Relaxed surfaces of PLi2O3F (R-3)

Miller indices refer to the conventional cell with roughly a = 13.8 Å, c = 9.1 Å. A slab's termination, or an adsorbate's site, needn't be the most stable one. Unless it was free, the lattice is the bulk crystal's, which may come from another functional.

A (11-20) slab (12 F, 24 Li, 36 O and 12 P atoms), relaxed in r2SCAN:
84
Lattice="8.3941 0 0 3.296 8.4934 0 0 0 29.3561" pbc="T T F"
F 9.153 2.172 7.017
P 9.096 2.17 8.585
Li 10.115 5.019 8.797
Li 11.254 7.864 8.774
O 7.945 1.245 8.934
O 2.045 1.633 9.039
O 8.88 3.619 8.98
O 9.699 6.826 9.024
F 5.882 4.994 9.132
F 7.442 7.754 9.232
O 4.425 6.974 9.297
O 3.472 4.607 9.351
P 4.547 5.564 9.82
Li 5.648 8.396 9.756
Li 3.18 2.831 9.892
Li 7.54 4.42 10.099
P 8.698 7.232 10.083
Li 6.705 1.494 10.286
O 8.156 6.077 10.89
O 9.126 8.442 10.879
O 6.869 3.078 11.276
O 4.835 5.478 11.3
O 2.628 0.045 11.668
O 3.553 2.428 11.687
Li 4.162 4.105 12.414
Li 5.202 6.946 12.426
P 2.991 1.266 12.466
P 7.19 2.923 12.739
Li 6.089 0.06 12.759
Li 8.307 5.725 12.771
O 7.286 1.49 13.19
O 8.24 3.863 13.265
F 4.282 0.772 13.362
O 1.989 1.65 13.522
F 5.812 3.458 13.465
O 9.662 6.83 13.494
O 2.87 4.864 13.616
O 3.755 7.26 13.619
F 6.622 6.392 13.798
Li 0.433 0.641 13.909
Li 1.603 3.462 13.935
P 2.62 6.319 13.914
Li 4.242 0.785 15.421
Li 5.412 3.606 15.447
P 6.521 6.421 15.442
F 2.519 6.348 15.558
O 5.386 5.48 15.737
O 6.271 7.876 15.74
O 3.856 2.597 15.834
F 8.427 0.789 15.891
O 7.873 5.911 15.862
F 1.563 3.475 15.994
O 5.999 0.384 16.091
O 6.954 2.757 16.166
P 7.049 1.324 16.617
Li 8.15 4.187 16.598
Li 9.228 7.015 16.585
Li 1.683 0.142 16.942
P 2.854 2.981 16.89
Li 3.94 5.794 16.93
O 2.293 1.818 17.669
O 3.217 4.201 17.688
O 7.37 1.169 18.08
O 4.306 7.262 18.056
O 8.409 4.298 18.477
O 9.379 6.663 18.466
Li 7.534 2.753 19.07
P 8.837 5.508 19.273
Li 9.995 8.32 19.258
Li 2.665 1.416 19.464
P 4.594 7.176 19.536
Li 3.493 4.344 19.6
O 5.669 8.133 20.005
F 10.093 4.986 20.124
O 4.716 5.767 20.059
F 3.259 7.746 20.225
O 3.8 2.613 20.317
O 7.836 5.914 20.332
O 5.359 0.627 20.376
O 6.294 3.002 20.422
Li 6.281 4.876 20.582
Li 7.42 7.721 20.559
P 5.143 2.076 20.771
F 5.086 2.075 22.339

A (10-10) slab (18 F, 36 Li, 54 O and 18 P atoms), relaxed in r2SCAN:
126
Lattice="9.1105 0 0 0 13.5542 0 0 0 29.3142" pbc="T T F"
F 6.835 4.701 6.998
F 2.303 8.985 7.096
O 2.305 6.748 8.106
O 8.12 6.382 8.232
P 6.861 5.543 8.32
O 5.57 6.345 8.301
Li 3.806 5.698 8.427
Li 0.764 5.735 8.48
P 2.299 8.222 8.466
Li 8.354 8.19 8.643
Li 5.306 8.149 8.733
O 1.006 8.642 9.145
O 3.558 8.667 9.181
O 6.89 4.531 9.447
O 6.835 8.983 9.418
O 1.025 4.436 9.814
O 3.577 4.47 9.839
Li 8.375 4.097 10.536
Li 5.346 4.425 10.486
P 2.296 4.139 10.572
F 2.331 2.535 10.682
F 6.892 10.998 10.811
Li 0.792 9.086 10.933
Li 3.818 9.446 10.919
P 6.859 9.394 10.873
F 3.738 11.449 10.95
F 8.309 2.18 11.015
O 8.145 9.035 11.579
O 5.588 9.07 11.622
O 2.275 4.6 12.01
O 2.325 8.979 12.006
O 5.076 13.132 12.148
O 8.339 13.521 12.072
Li 6.836 12.36 12.221
O 2.526 13.185 12.192
O 5.579 4.87 12.293
O 8.133 4.862 12.3
P 3.786 12.357 12.275
P 8.333 1.433 12.436
Li 2.277 1.532 12.4
Li 0.781 12.584 12.5
Li 5.327 1.33 12.7
Li 0.769 5.323 12.893
Li 3.802 5.258 12.91
P 6.859 5.347 12.933
O 0.505 1.902 13.085
O 7.058 1.888 13.104
P 2.298 7.945 13.101
Li 5.318 7.897 13.12
Li 8.354 7.933 13.113
O 3.556 7.132 13.242
O 0.999 7.189 13.183
O 3.798 2.201 13.346
O 6.857 6.803 13.313
O 3.792 11.352 13.402
O 0.515 11.24 13.78
O 7.067 11.255 13.793
F 6.839 4.595 14.397
F 2.291 8.862 14.467
Li 2.291 10.934 14.468
P 8.347 10.944 14.519
Li 5.298 10.951 14.464
F 8.35 9.301 14.609
F 3.798 4.253 14.705
Li 0.746 2.62 14.846
P 3.801 2.61 14.796
Li 6.849 2.603 14.85
F 0.746 4.693 14.847
F 5.308 8.959 14.917
O 2.522 2.314 15.534
O 5.08 2.299 15.521
O 8.355 2.202 15.912
O 5.29 6.752 16.001
O 8.349 11.354 15.968
O 2.038 6.365 16.131
O 8.591 6.422 16.073
P 0.739 5.609 16.214
Li 3.793 5.622 16.201
Li 6.829 5.658 16.194
O 2.532 11.652 16.229
O 5.089 11.666 16.21
Li 2.268 8.231 16.422
P 5.288 8.208 16.381
Li 8.345 8.296 16.404
Li 6.82 12.224 16.615
Li 2.256 0.97 16.814
Li 0.76 12.022 16.914
P 3.814 12.121 16.878
P 8.361 1.198 17.039
O 4.014 8.692 17.014
O 6.569 8.684 17.021
O 0.511 0.369 17.122
Li 5.311 1.194 17.093
O 3.808 0.033 17.242
O 7.072 0.422 17.166
O 0.711 4.575 17.308
O 0.762 8.955 17.305
O 4.002 4.52 17.735
O 6.559 4.485 17.692
F 3.838 11.374 18.3
F 8.409 2.106 18.365
Li 8.33 4.108 18.395
P 5.289 4.161 18.441
Li 2.245 4.468 18.381
F 5.256 2.557 18.503
F 0.706 11.019 18.632
P 0.741 9.415 18.742
Li 6.801 9.13 18.828
Li 3.772 9.457 18.779
O 2.011 9.118 19.5
O 8.57 9.084 19.475
O 5.312 4.571 19.896
O 5.257 9.023 19.867
O 8.589 4.887 20.133
O 2.031 4.913 20.17
Li 6.841 5.406 20.581
Li 3.793 5.364 20.671
P 0.738 5.332 20.848
Li 2.273 7.82 20.835
Li 8.341 7.857 20.887
O 6.578 7.209 21.014
P 5.287 8.011 20.994
O 4.027 7.173 21.082
O 0.732 6.806 21.208
F 0.733 4.569 22.218
F 5.312 8.853 22.317
